Relaxed structures from a DFT study of the reaction SiH2Cl2* → SiHCl2* + H* on Si-terminated C54-TiSi2(111) precovered with 3.7 N(CH3)2 per nm²

They can include metastable forms and reference structures, such as a clean host or a free molecule. Learned potentials proposed many of the starting structures, and made any amorphous part.

A slab (C10H30N5Si48Ti24), relaxed in rev-vdW-DF2 with the first 30 atoms held:
117
Lattice="11.8869 0 0 -3.2621 11.4608 0 0 0 25" pbc="T T F"
Si 0.07 2.651 6
Si 6.014 2.651 6
Si 2.945 6.471 6
Si 8.889 6.471 6
Si -0.123 10.292 6
Si 5.82 10.292 6
Si 3.042 1.896 6.934
Si 8.986 1.896 6.934
Si -0.026 5.716 6.934
Si 5.917 5.716 6.934
Si 2.849 9.536 6.934
Si 8.792 9.536 6.934
Ti 5.072 0.384 7.256
Ti 11.016 0.384 7.256
Ti 2.004 4.204 7.256
Ti 7.947 4.204 7.256
Ti -1.065 8.024 7.256
Ti 4.879 8.024 7.256
Ti -0.968 3.448 8.19
Ti 4.975 3.448 8.19
Ti 1.907 7.269 8.19
Ti 7.85 7.269 8.19
Ti -1.162 11.089 8.19
Ti 4.782 11.089 8.19
Si 1.062 1.936 8.512
Si 7.005 1.936 8.512
Si 3.937 5.757 8.512
Si 9.88 5.757 8.512
Si 0.868 9.577 8.512
Si 6.812 9.577 8.512
Si 3.991 1.209 9.441
Si 9.934 1.2 9.438
Si -2.151 8.828 9.448
Si 3.796 8.838 9.44
Si 0.925 5.034 9.453
Si 6.867 5.026 9.46
Si 8.857 3.449 9.721
Si 2.92 3.466 9.741
Si -0.137 7.287 9.706
Si 5.802 7.276 9.716
Si 2.729 11.095 9.743
Si 8.676 11.088 9.698
Si 5.916 2.736 10.566
Si -0.01 2.752 10.585
Si 2.823 6.48 10.617
Si 8.743 6.5 10.564
Si 5.709 10.327 10.581
Si -0.21 10.356 10.582
Ti 2.005 1.197 11.1
Ti 7.94 1.174 11.094
Ti -1.099 5.02 11.087
Ti 4.869 5.008 11.141
Ti 1.828 8.808 11.117
Ti 7.755 8.832 11.166
Ti 10.919 0.344 11.874
Ti -1.18 8.015 11.884
Ti 4.742 8.013 11.873
Ti 4.978 0.361 12.015
Ti 1.87 4.24 11.981
Ti 7.867 4.216 11.971
Si 9.913 2.686 12.124
Si 3.958 2.741 12.186
Si 6.734 6.544 12.237
Si 0.866 6.551 12.205
Si 3.822 10.344 12.195
Si -2.155 10.356 12.173
Si 0.406 2.245 12.924
Si 6.309 2.33 12.897
Si 9.056 6.445 12.938
Si 0.168 9.897 12.933
Si 6.105 10.056 13.146
Si 2.994 6.743 13.288
N 0.921 3.6 14.039
H -1.054 4.394 14.03
N 7.123 3.405 14.105
N 0.973 11.018 14.11
H 2.552 0.813 14.313
H 5.482 4.724 14.27
H 8.653 1.963 14.454
H 2.55 9.636 14.475
H 2.864 2.941 14.584
C -0.189 4.312 14.7
H 8.217 11.032 14.743
C 3.362 0.406 14.929
C 6.275 4.303 14.9
N 6.327 10.116 14.885
C 8.098 2.743 14.995
C 1.985 3.402 15.043
H 0.124 5.326 14.975
C 2.025 10.459 14.979
N 2.89 6.847 15.062
H 0.843 7.336 15.177
H 2.759 11.246 15.225
H 6.882 5.131 15.304
H 4.969 6.653 15.323
H 4.524 9.151 15.335
H 3.95 1.236 15.354
H 8.816 3.489 15.376
H 2.287 4.386 15.43
C 7.466 10.766 15.504
H -0.496 3.769 15.614
H 5.811 3.759 15.746
C 1.689 7.091 15.836
C 5.342 9.672 15.847
H -0.342 11.287 15.763
H 7.582 2.279 15.858
H 1.629 2.777 15.886
C 4.04 6.58 15.906
H 1.584 10.078 15.918
H 10.432 0.236 16.031
H 7.944 10.095 16.245
H 3.991 5.571 16.369
H 4.919 10.524 16.42
H 1.408 6.223 16.468
H 1.843 7.944 16.526
H 5.796 8.977 16.579
H 4.097 7.311 16.733
